Relaxed structures from a DFT study of an interstitial O2 molecule in amorphous In-Ga-Zn oxide (In:Ga:Zn = 1:2:1)

They can include metastable forms and reference structures, such as a clean host or a free molecule. Learned potentials proposed many of the starting structures, and made any amorphous part.

A periodic cell (Ga36In18O101Zn18, charge -2), relaxed in HSE06:
173
Lattice="12.8631 0 0 0 12.8631 0 0 0 12.8631" pbc="T T T"
Ga 9.622 11.486 0.009
In 3.943 1.211 0.247
Ga 1.982 5.967 0.186
O 5.237 12.417 0.221
O 9.819 5.056 0.31
O 12.457 9.812 0.424
O 6.735 4.972 0.491
O 1.964 7.809 0.534
In 3.072 9.634 0.483
O 6.986 9.755 0.499
Zn 0.248 1.98 0.597
O 11.872 7.209 0.573
O 12.067 3.868 0.706
Ga 10.208 3.051 0.774
O 8.24 7.327 0.753
O 2.197 2.252 0.997
Ga 6.683 3.216 1.183
O 4.861 2.783 1.29
Ga 0.353 8.402 1.284
In 6.102 8.087 1.384
O 11.289 1.714 1.534
O 8.48 2.7 1.529
O 4.504 6.456 1.54
O 0.097 12.525 1.531
Ga 3.173 3.798 1.631
O 1.555 5.027 1.755
In 10.193 6.855 1.777
Ga 4.971 11.591 1.836
O 9.74 11.944 1.836
O 4.664 9.747 1.962
O 3.363 12.677 1.972
O 1.906 10.227 2.142
Ga 11.277 0.068 2.294
Ga 12.749 4.477 2.325
Ga 1.625 11.989 2.426
O 4.214 5.453 2.531
O 10.231 8.613 2.961
O 6.126 12.256 3.022
O 11.598 5.689 3.095
O 0.31 8.274 3.088
O 8.943 6.12 3.234
O 6.666 3.63 3.306
O 6.545 7.41 3.334
In 8.149 11.748 3.286
Zn 3.027 1.246 3.401
Zn 8.384 2.462 3.471
O 3.266 3.186 3.503
Zn 7.082 5.53 3.541
O 0.1 3.198 3.655
Zn 8.476 8.236 3.74
Zn 2.018 9.127 3.796
O 1.51 0.177 3.886
Ga 11.701 9.194 3.876
O 7.265 9.867 3.912
O 3.497 7.934 4.007
O 11.188 0.587 4.061
O 10.008 3.33 4.128
Ga 3.372 6.15 4.138
O 8.177 0.756 4.24
O 12.016 10.951 4.222
In 5.281 8.961 4.253
Ga 9.978 5.151 4.416
Ga 11.53 2.356 4.458
In 5.114 3.178 4.625
Zn 1.722 3.701 4.643
Zn 12.78 6.492 4.596
O 1.686 5.636 4.674
Zn 5.272 12.196 4.784
O 4.356 1.091 4.953
O 9.349 11.094 4.955
O 4.274 10.574 5.111
O 4.66 5.323 5.229
Zn 0.805 11.968 5.265
Ga 10.832 12.064 5.311
O 8.24 5.201 5.44
O 12.152 8.184 5.408
O 1.626 10.121 5.416
O 11.181 5.582 5.728
O 8.978 8.253 5.792
In 7.856 10.083 5.974
Ga 7.973 0.645 6.084
O 6.275 8.374 6.126
O 6.748 11.977 6.063
O 2.059 2.569 6.212
O 11.897 2.304 6.273
O 7.162 2.382 6.308
Ga 3.293 1.192 6.511
In 7.63 6.819 6.558
Zn 10.681 7.936 6.649
Zn 0.279 9.518 6.621
Ga 3.058 10.464 6.645
O 12.187 12.265 6.625
O 9.742 0.395 6.664
O 4.686 3.139 6.712
O 2.272 12.498 6.687
Zn 8.139 3.92 6.886
Ga 4.732 4.972 7.054
O 3.394 8.403 7.216
Ga 0.594 2.725 7.258
Ga 11.409 0.924 7.481
Ga 11.152 5 7.466
O 6.476 5.314 7.634
Ga 5.926 2.04 7.75
O 11.625 9.377 7.729
O 12.838 4.331 7.82
O 4.533 10.834 7.834
O 4.473 0.795 7.947
In 5.324 8.938 7.851
O 7.187 0.542 8.017
O 9.677 4.042 8.02
O 7.251 10.251 8.027
O 1.569 10.387 8.029
Ga 6.084 11.881 8.013
O 10.926 6.712 8.217
Ga 1.098 12.326 8.237
O 0.431 1.272 8.345
O 3.666 5.59 8.4
O 8.229 7.114 8.505
Ga 2.784 7.256 8.516
O 1.059 6.729 8.743
Zn 8.911 0.441 8.925
O 10.669 1.399 9.139
Zn 12.402 7.806 9.089
Ga 11.314 10.504 9.16
O 9.64 11.521 9.166
O 5.631 2.981 9.277
Ga 8.469 10.144 9.435
O 12.497 11.897 9.422
O 5.557 7.759 9.48
Ga 9.67 7.242 9.637
Ga 4.089 0.154 9.748
In 0.751 4.86 9.714
In 6.806 6.092 9.672
O 9.945 9.092 9.749
O 2.365 12.384 9.656
O 2.156 3.361 9.75
Zn 3.956 4 9.817
O 5.662 12.108 9.928
In 9.876 3.26 10.004
O 8.143 1.917 10.113
O 2.957 8.317 10.105
In 1.841 10.152 10.093
O 12.638 9.387 10.279
O 11.664 4.223 10.409
Zn 11.688 0.525 10.541
Zn 1.771 1.629 10.566
Ga 6.741 3.251 10.698
O 8.115 4.571 10.719
O 11.087 6.993 10.835
O 7.362 9.759 10.791
O 5.444 4.888 10.885
Ga 4.636 8.35 10.934
O 3.7 1.382 11.075
O 8.269 7.11 11.116
O 0.874 5.714 11.638
O 0.371 0.976 11.722
O 4.458 9.93 11.786
In 6.247 11.194 11.798
Ga 8.305 1.337 11.913
In 11.38 8.778 11.86
O 11.066 12.066 11.917
O 9.91 2.27 11.982
O 1.93 10.839 12.035
In 11.713 5.417 12.116
Ga 8.1 8.73 12.247
O 8.16 12.405 12.194
O 6.765 2.315 12.31
O 5.36 7.353 12.302
Ga 8.237 5.723 12.451
In 0.145 11.707 12.474
O 9.662 9.672 12.552
Ga 5.071 5.545 12.659
O 3.394 4.789 12.771
